Relaxed point defects in ZrAg2Cs2Te4 (C222)

Each is one defect in a periodic cell, named by the atoms that it adds and removes. Nearby atoms may have rearranged, and its site needn't be the most stable one. Unless it was free, the lattice is the bulk crystal's, which may come from another functional.

One interstitial H atom (Ag12Cs12HTe24Zr6, charge +1), loosely relaxed in r2SCAN+rVV10:
55
Lattice="0 0 -13.0867 9.8211 -7.6041 -6.5434 -9.8211 -7.6041 -6.5434" pbc="T T T"
Te 1.684 -13.758 -24.481
Cs 1.63 -11.325 -21.276
Te -1.586 -13.593 -21.214
Zr 0.005 -15.196 -19.619
Ag 6.563 -7.597 -19.593
Te -4.895 -9.22 -18.061
Te 1.591 -13.587 -18.039
Te 1.693 -9.184 -18.047
Te -1.69 -6.014 -18.045
Te 4.882 -5.98 -18.046
Cs -1.64 -11.391 -17.929
Ag -3.296 -7.615 -16.366
Ag 3.293 -7.59 -16.356
Cs 1.676 -11.326 -14.857
Cs -1.638 -3.887 -14.811
Cs 4.925 -3.839 -14.782
Te -1.709 -9.224 -14.67
Te 4.898 -9.2 -14.683
Te -4.908 -6.003 -14.706
Te 1.681 -6.024 -14.653
Te -1.489 -13.595 -14.555
Ag -6.567 -7.594 -13.094
Zr -3.306 -7.606 -13.103
Ag -0.008 -7.639 -13.082
Zr 3.287 -7.628 -13.086
Ag 6.56 -7.601 -13.079
Zr 0.008 -0.137 -13.073
H 0.533 -13.198 -12.546
Te 1.691 -9.268 -11.523
Te -4.902 -9.197 -11.505
Te -1.703 -6.02 -11.518
Te 4.866 -6.02 -11.492
Te -1.615 -1.687 -11.522
Cs 5.006 -11.316 -11.384
Cs 1.642 -3.883 -11.366
Cs -4.921 -3.826 -11.398
Cs -1.677 -11.324 -11.334
Ag -9.786 -7.589 -9.794
Ag -3.307 -7.596 -9.816
Ag 3.273 -7.642 -9.818
Ag -0.111 -0.091 -9.782
Cs -1.622 -3.843 -8.224
Cs 4.905 -3.807 -8.247
Te -1.704 -9.192 -8.123
Te 4.907 -9.199 -8.116
Te -4.889 -5.979 -8.112
Te 1.692 -6.021 -8.133
Te 1.574 -1.609 -8.132
Ag -6.531 -7.683 -6.645
Zr -3.289 -7.598 -6.54
Ag -0.001 -7.603 -6.547
Zr 3.299 -7.596 -6.542
Cs 1.635 -3.842 -4.862
Te -1.572 -1.58 -4.932
Te 1.572 -1.683 -1.602

One interstitial H atom (Ag12Cs12HTe24Zr6, charge -1), loosely relaxed in r2SCAN+rVV10:
55
Lattice="0 0 -13.0867 9.8211 -7.6041 -6.5434 -9.8211 -7.6041 -6.5434" pbc="T T T"
Te 1.665 -13.572 -24.468
Cs 1.645 -11.415 -21.31
Te -1.609 -13.61 -21.208
Ag -6.551 -7.635 -19.648
Ag -0.005 -7.605 -19.625
Zr 3.268 -7.6 -19.621
Ag 6.573 -7.605 -19.619
Te 1.598 -13.608 -18.055
Te 1.677 -9.226 -18.055
Te -4.845 -9.211 -18.044
Te -1.681 -5.982 -18.048
Te 4.845 -6.005 -18.026
Cs -1.627 -11.41 -17.939
Cs 4.954 -11.362 -17.916
Ag -3.273 -7.586 -16.357
Ag 3.258 -7.62 -16.351
Cs 1.611 -11.399 -14.774
Cs -1.639 -3.757 -14.755
Cs 4.896 -3.796 -14.784
Te -1.726 -13.574 -14.735
Te -1.693 -9.208 -14.673
Te 1.664 -6.022 -14.66
Te 4.846 -9.216 -14.649
Te -4.851 -5.982 -14.649
H 1.238 -14.041 -14.355
Zr 0.104 -15.019 -13.191
Ag -6.545 -7.61 -13.096
Zr -3.265 -7.602 -13.082
Ag -0.01 -7.62 -13.074
Zr 3.253 -7.611 -13.071
Ag 6.531 -7.597 -13.076
Zr 9.816 -7.603 -13.087
Te -4.856 -9.221 -11.516
Te 1.667 -9.212 -11.477
Te -1.68 -6.007 -11.493
Te 4.837 -5.985 -11.504
Te -1.573 -1.618 -11.533
Cs -1.625 -11.442 -11.397
Cs 1.624 -3.756 -11.393
Ag -0.009 -0.007 -9.86
Ag -3.278 -7.612 -9.813
Ag 3.259 -7.592 -9.802
Cs -1.639 -3.768 -8.272
Cs 4.898 -3.802 -8.245
Te -1.685 -9.218 -8.122
Te 4.846 -9.205 -8.119
Te -4.859 -6 -8.125
Te 1.674 -5.981 -8.106
Te 1.581 -1.611 -8.12
Zr -3.268 -7.598 -6.542
Te -1.601 -1.612 -4.973
Cs -4.9 -3.799 -4.837
Cs 1.641 -3.783 -4.827
Ag 0.021 -0.026 -3.268
Te 1.582 -1.732 -1.563
